Relaxed structures: Pnma GdAlO3(100) on Immm CsS(101)

2 cells of GdAlO3(100) on 2 of CsS(101), with [010] along [010]; the film is strained by −1.0% and −1.6% in the plane and +1.6% along its normal. The learned potential PET-MAD placed the film on the substrate, for up to three pairs of terminations. DFT then relaxed up to 6 Å on each side of the interface, with the rest of the substrate held and the rest of the film rigid, and the same atoms of each slab alone.

The interface (28 Al, 20 Cs, 28 Gd, 84 O and 20 S atoms), relaxed in r2SCAN+rVV10:
180
Lattice="4.2618 5.9651 0 -8.349 5.9651 0 0 0 51.84" pbc="T T F"
Cs -6.675 4.771 6.548
Cs -0.369 4.771 6.548
S 1.467 2.15 7.666
S -3.601 3.867 7.652
S 2.705 3.867 7.652
S -0.577 8.115 7.666
Cs -1.696 1.216 8.819
Cs -3.74 7.181 8.819
Cs -4.605 3.295 10.914
Cs 1.7 3.295 10.914
S -1.478 2.35 12.097
S -4.746 6.602 12.097
S 1.559 6.602 12.097
S -3.522 8.315 12.097
Cs -7.921 5.659 13.273
Cs -1.615 5.659 13.273
Cs -2.521 1.801 15.366
Cs -4.564 7.766 15.366
S 0.61 0.858 16.541
S -2.658 5.11 16.541
S 3.648 5.11 16.541
S -1.434 6.823 16.541
Cs -5.832 4.167 17.716
Cs 0.473 4.167 17.716
Cs -0.432 0.309 19.81
Cs -2.476 6.274 19.81
S -0.569 3.618 20.985
S -5.651 5.331 20.985
S 0.655 5.331 20.985
S -2.613 9.583 20.985
Cs 0.501 8.598 21.917
Cs -5.754 8.667 21.916
Cs -0.21 4.573 24.399
Cs -6.449 4.666 24.4
Cs -1.308 1.066 24.823
Cs -3.488 6.84 24.822
S -3.402 3.572 25.121
S -6.538 8.009 25.115
S -0.332 7.83 25.287
S -5.309 9.689 25.288
O -0.293 4.546 27.339
O -6.455 4.747 27.34
O -2.172 1.716 27.404
O -4.387 7.441 27.403
Gd 0.146 6.695 27.941
Gd -4.083 9.601 27.942
O 0.345 1.99 28.232
O -3.831 4.972 28.233
Al 0.947 3.728 28.421
Al -5.279 3.839 28.422
O 1.975 5.322 28.363
O -2.192 8.315 28.363
Al -1.067 0.84 28.51
Gd -2.03 3.675 28.514
Gd -6.193 6.672 28.514
Al -3.2 6.681 28.509
O -1.689 6.055 29.4
O 0.112 8.573 29.38
O -5.872 9.023 29.379
O -4.073 11.543 29.401
O -1.729 1.551 30.014
O 0.074 4.091 29.97
O -5.906 4.547 29.971
O -4.087 7.077 30.014
Gd 2.225 5.133 30.729
Gd -1.933 8.139 30.729
O -2.374 3.932 30.91
O -6.549 6.913 30.911
Al -1.002 5.197 31.012
Al -5.176 8.174 31.025
Al 1.141 8.19 31.025
Al -3.039 11.171 31.012
O 0.377 6.473 31.104
O -3.799 9.454 31.104
Gd -0.011 2.251 31.343
Gd -4.191 5.225 31.343
O 2.137 3.324 32.145
O 3.92 5.825 32.148
O -2.036 6.312 32.146
O -0.249 8.811 32.147
O -2.082 1.84 32.615
O -0.297 4.33 32.599
O -6.253 4.817 32.603
O -4.478 7.314 32.612
Gd 0.014 6.73 33.438
Gd -4.161 9.712 33.438
O 0.383 1.972 33.615
O -3.791 4.954 33.615
Al 1.092 3.706 33.718
Al -3.083 6.689 33.718
Al 3.223 6.689 33.718
Al -0.952 9.671 33.718
O 1.8 5.441 33.82
O -2.375 8.424 33.82
Gd -2.004 3.668 33.994
Gd -6.178 6.651 33.994
O -1.659 6.063 34.837
O 0.098 8.548 34.835
O -5.833 9.045 34.837
O -4.076 11.53 34.835
O -1.704 1.59 35.276
O 0.055 4.072 35.279
O -5.878 4.572 35.276
O -4.12 7.055 35.279
Gd 2.215 5.158 36.121
Gd -1.96 8.14 36.121
O -2.418 3.95 36.294
O -6.592 6.932 36.294
Al -0.995 5.197 36.396
Al -5.169 8.18 36.396
Al 1.136 8.18 36.396
Al -3.039 11.162 36.396
O 0.428 6.445 36.499
O -3.747 9.428 36.499
Gd -0.031 2.255 36.675
Gd -4.205 5.238 36.675
O 2.13 3.34 37.515
O 3.888 5.823 37.518
O -2.044 6.322 37.515
O -0.286 8.806 37.518
O -2.089 1.849 37.959
O -0.329 4.332 37.956
O -6.263 4.832 37.959
O -4.504 7.314 37.956
Gd 0.014 6.73 38.798
Gd -4.161 9.712 38.798
O 0.383 1.972 38.975
O -3.791 4.954 38.975
Al 1.092 3.706 39.078
Al -3.083 6.689 39.078
Al 3.223 6.689 39.078
Al -0.952 9.671 39.078
O 1.8 5.441 39.18
O -2.375 8.424 39.18
Gd -2.004 3.668 39.354
Gd -6.178 6.651 39.354
O -1.657 6.066 40.16
O 0.096 8.528 40.159
O -5.832 9.049 40.16
O -4.078 11.51 40.159
O -1.716 1.599 40.636
O 0.041 4.059 40.639
O -5.89 4.582 40.636
O -4.133 7.041 40.639
Gd 2.202 5.163 41.421
Gd -1.972 8.146 41.421
O -2.398 3.946 41.667
O -6.573 6.928 41.667
Al -0.981 5.205 41.757
Al -5.155 8.188 41.757
Al 1.132 8.163 41.757
Al -3.042 11.146 41.757
O 0.419 6.439 41.871
O -3.755 9.421 41.871
Gd -0.068 2.281 42.059
Gd -4.242 5.264 42.059
O 2.103 3.352 42.763
O 3.884 5.844 42.764
O -2.072 6.335 42.763
O -0.29 8.827 42.764
O -2.082 1.832 43.361
O -0.295 4.33 43.36
O -6.256 4.815 43.361
O -4.47 7.313 43.36
Gd 0.043 6.71 44.235
Gd -4.131 9.693 44.235
Al 1.246 3.705 44.325
Al 3.272 6.543 44.325
Al -2.929 6.688 44.325
Al -0.903 9.525 44.325
O 0.196 2.093 44.419
O -3.979 5.075 44.419
O 1.816 5.441 44.609
O -2.359 8.423 44.609
Gd -2.158 3.776 44.697
Gd -6.332 6.759 44.697
O -1.671 5.83 45.332
O 0.317 8.615 45.333
O -5.846 8.812 45.332
O -3.857 11.598 45.333

The strained slab of Pnma GdAlO3(100) alone (28 Al, 28 Gd and 84 O atoms), relaxed in r2SCAN+rVV10:
140
Lattice="4.2618 5.9651 0 -8.349 5.9651 0 0 0 32" pbc="T T F"
O -2.306 1.767 7.019
O -0.306 4.566 7.018
O -6.48 4.75 7.019
O -4.481 7.548 7.018
Gd 0.142 6.636 7.664
Gd -4.033 9.62 7.663
O 0.339 1.99 7.765
O -3.835 4.973 7.765
O 2.024 5.293 7.908
O -2.152 8.276 7.909
Al -1.1 0.871 8.035
Al 0.932 3.716 8.034
Al -5.275 3.854 8.035
Al -3.242 6.699 8.034
Gd -2.037 3.688 8.132
Gd -6.211 6.671 8.132
O -1.739 6.054 9.028
O 0.084 8.604 9.029
O -5.913 9.036 9.028
O -4.091 11.587 9.029
O -1.742 1.56 9.587
O 0.072 4.099 9.586
O -5.916 4.543 9.587
O -4.103 7.081 9.586
Gd 2.24 5.138 10.325
Gd -1.935 8.121 10.325
O -2.377 3.931 10.536
O -6.552 6.913 10.536
Al -1.013 5.192 10.627
Al -5.188 8.175 10.627
Al 1.133 8.197 10.627
Al -3.041 11.18 10.627
O 0.369 6.474 10.671
O -3.806 9.457 10.672
Gd -0.019 2.247 10.942
Gd -4.193 5.23 10.942
O 2.14 3.332 11.757
O 3.916 5.82 11.759
O -2.035 6.314 11.757
O -0.259 8.802 11.759
O -2.086 1.834 12.21
O -0.302 4.334 12.207
O -6.261 4.816 12.21
O -4.476 7.316 12.207
Gd 0.008 6.731 13.042
Gd -4.167 9.713 13.042
O 0.377 1.973 13.219
O -3.797 4.955 13.219
Al 1.086 3.707 13.322
Al -3.088 6.69 13.322
Al 3.217 6.69 13.321
Al -0.958 9.672 13.321
O 1.794 5.442 13.424
O -2.38 8.425 13.424
Gd -2.01 3.669 13.597
Gd -6.184 6.652 13.597
O -1.665 6.064 14.441
O 0.092 8.549 14.438
O -5.839 9.046 14.441
O -4.082 11.531 14.438
O -1.709 1.591 14.88
O 0.049 4.074 14.882
O -5.884 4.574 14.88
O -4.126 7.056 14.882
Gd 2.209 5.159 15.724
Gd -1.966 8.142 15.724
O -2.424 3.951 15.897
O -6.598 6.934 15.897
Al -1 5.199 15.999
Al -5.175 8.181 15.999
Al 1.13 8.181 15.999
Al -3.044 11.163 15.999
O 0.422 6.446 16.103
O -3.753 9.429 16.103
Gd -0.036 2.256 16.279
Gd -4.211 5.239 16.279
O 2.124 3.341 17.119
O 3.883 5.824 17.121
O -2.05 6.323 17.119
O -0.292 8.807 17.121
O -2.095 1.85 17.562
O -0.335 4.333 17.559
O -6.269 4.833 17.562
O -4.509 7.315 17.559
Gd 0.008 6.731 18.402
Gd -4.167 9.713 18.402
O 0.377 1.973 18.578
O -3.797 4.955 18.578
Al 1.086 3.707 18.681
Al -3.088 6.69 18.681
Al 3.217 6.69 18.681
Al -0.958 9.672 18.681
O 1.794 5.442 18.783
O -2.38 8.425 18.783
Gd -2.01 3.669 18.957
Gd -6.184 6.652 18.957
O -1.663 6.067 19.764
O 0.091 8.529 19.762
O -5.837 9.05 19.764
O -4.084 11.511 19.762
O -1.721 1.6 20.24
O 0.035 4.06 20.242
O -5.896 4.583 20.24
O -4.139 7.043 20.242
Gd 2.196 5.165 21.025
Gd -1.978 8.147 21.025
O -2.404 3.947 21.27
O -6.579 6.929 21.27
Al -0.987 5.206 21.361
Al -5.161 8.189 21.361
Al 1.126 8.164 21.36
Al -3.048 11.147 21.36
O 0.413 6.44 21.475
O -3.761 9.422 21.475
Gd -0.073 2.282 21.662
Gd -4.248 5.265 21.662
O 2.097 3.353 22.366
O 3.878 5.845 22.367
O -2.078 6.336 22.366
O -0.296 8.828 22.367
O -2.087 1.833 22.965
O -0.301 4.331 22.964
O -6.262 4.816 22.965
O -4.476 7.314 22.964
Gd 0.037 6.711 23.838
Gd -4.137 9.694 23.838
Al 1.24 3.707 23.929
Al 3.266 6.544 23.928
Al -2.935 6.689 23.929
Al -0.909 9.526 23.928
O 0.19 2.094 24.022
O -3.985 5.077 24.022
O 1.81 5.442 24.213
O -2.364 8.425 24.213
Gd -2.164 3.777 24.301
Gd -6.338 6.76 24.301
O -1.677 5.831 24.935
O 0.311 8.616 24.936
O -5.851 8.814 24.935
O -3.863 11.599 24.936
